Relaxed structures from a DFT study of the reaction Si-O + H2O → Si-OH + H-O of one molecule with one Si-O bond in amorphous Hf2Si2O5N2

They can include metastable forms, forms that only their symmetry keeps from distorting, and reference structures, such as a clean host or a free molecule. Many lattices were held, and may come from another functional. Learned potentials proposed many of the starting structures, and made any amorphous part.

A cell of the film after the reaction (2 H, 20 Hf, 20 N, 51 O and 20 Si atoms), relaxed in r2SCAN+rVV10:
113
Lattice="11.4538 0.45 -0.1206 0.4542 11.0337 -0.2322 -0.1188 -0.2239 11.1051" pbc="T T T"
O 1.96 6.846 -0.161
O 4.325 10.011 -0.203
N 7.462 10.117 -0.154
N 7.731 6.666 -0.059
Hf 5.364 0.333 -0.049
Si 10.391 0.832 -0.031
N 4.593 7.067 0.097
Si 7.651 4.98 0.423
Hf 3.122 8.393 0.655
Hf 2.292 0.961 0.82
O 9.5 1.921 0.798
Hf 10.845 3.969 0.77
Si 6.159 6.914 0.753
O 0.656 8.649 0.97
O 0.253 0.231 1.051
O 2.915 4.27 1.244
O 4.201 1.423 1.28
O 8.833 4.363 1.354
N 6.314 5.316 1.426
O 11.538 5.628 1.362
Si 7.342 9.565 1.443
O 6.538 8.182 1.72
Hf 11.213 7.509 1.819
N 2.783 10.296 1.829
O 6.261 10.739 1.85
O 6.597 2.723 2.138
O 8.751 9.583 2.184
O 1.778 2.231 2.53
Hf 8.547 2.451 2.598
Hf 0.781 10.01 2.555
Si 2.777 3.596 2.687
O 1.622 7.123 2.713
O 10.538 3.566 2.898
O 4.131 8.423 2.941
O 4.36 5.904 3.115
Hf 5.496 1.333 3.183
Hf 5.887 4.517 3.235
O 4.253 3.129 3.27
O 10.953 9.152 3.252
Si 3.576 9.953 3.257
O 7.637 0.933 3.648
N 10.522 0.89 3.57
O 10.866 6.544 3.812
Hf 9.43 10.401 3.912
N 8.015 3.924 4.047
N 2.019 4.356 4.039
Hf 0.269 1.973 4.118
Si 4.54 7.171 4.137
N 4.64 11.025 4.079
Hf 9.781 4.914 4.355
N 2.2 9.955 4.378
Hf 1.448 6.331 4.461
H 5.424 9.377 4.503
O 5.823 6.026 4.843
O 5.702 8.453 4.791
O 8.256 9.068 4.814
O 5.948 2.635 5.097
N 3.179 7.358 5.181
N 10.641 3.396 5.522
O 1.961 2.173 5.565
Si 2.398 3.8 5.586
H 6.41 6.272 5.581
Si 2.381 8.774 5.686
Si 7.053 8.773 5.79
Hf 2.978 0.366 5.915
O 10.4 10.278 5.939
O 0.875 8.027 5.958
Hf 7.909 3.091 6.068
O 8.721 5.367 6.054
O 3.885 3.888 6.203
O 1.632 4.999 6.439
O 8.047 1.149 6.469
Si 5.065 2.841 6.466
O 6.523 10.069 6.529
O 9.964 7.63 6.649
O 7.333 7.457 6.711
Si 10.959 8.906 6.679
O 4.426 1.391 6.903
N 2.996 9.79 6.901
Si 8.734 6.64 7.082
Si 10.804 3.505 7.217
N 6.285 3.113 7.611
Hf 9.567 0.575 7.832
N 9.244 3.111 7.826
O 11.182 4.968 7.764
Hf 6.294 0.599 7.936
O 0.535 2.085 7.971
Si 1.16 5.25 8.056
O 11.13 9.563 8.161
O 0.808 6.773 8.39
N 8.764 5.927 8.613
N 8.473 11.004 8.635
O 5.399 10.567 8.823
Hf 3.437 10.002 8.931
Si 8.87 4.237 9.087
O 2.203 4.609 9.064
O 8.674 8.395 9.203
Si 6.033 3.288 9.365
N 10.711 1.097 9.529
Si 0.72 1.497 9.527
N 2.193 0.688 9.758
O 5.858 1.696 9.798
O 4.763 4.127 9.824
Si 8.601 9.874 9.873
N 7.481 3.858 10.036
Si 8.811 6.969 9.989
Hf 0.37 7.91 9.982
O 2.104 8.909 9.963
O 10.08 4.297 10.145
Hf 3.262 5.127 10.74
O 10.049 10.138 10.665
O 10.245 7.238 10.812
O 0.818 2.354 10.968
